Relaxed surfaces of AgCs3I2 (P-3m1)

Miller indices refer to the conventional cell with roughly a = 5.0 Å, c = 30.3 Å. A slab's termination, or an adsorbate's site, needn't be the most stable one. Unless it was free, the lattice is the bulk crystal's, which may come from another functional.

A (0001) slab (2 Ag, 6 Cs and 4 I atoms), relaxed in r2SCAN:
12
Lattice="5.1845 0 0 -2.5923 4.4899 0 0 0 40.6065" pbc="T T F"
Cs 2.592 1.497 8.191
I 0 0 10.499
Cs 0 2.993 13.06
I 2.592 1.497 15.341
Cs 0 0 17.878
Ag 2.592 1.497 20.3
Ag 0 2.993 20.306
Cs 0 0 22.729
I 0 2.993 25.266
Cs 2.592 1.497 27.547
I 0 0 30.108
Cs 0 2.993 32.416
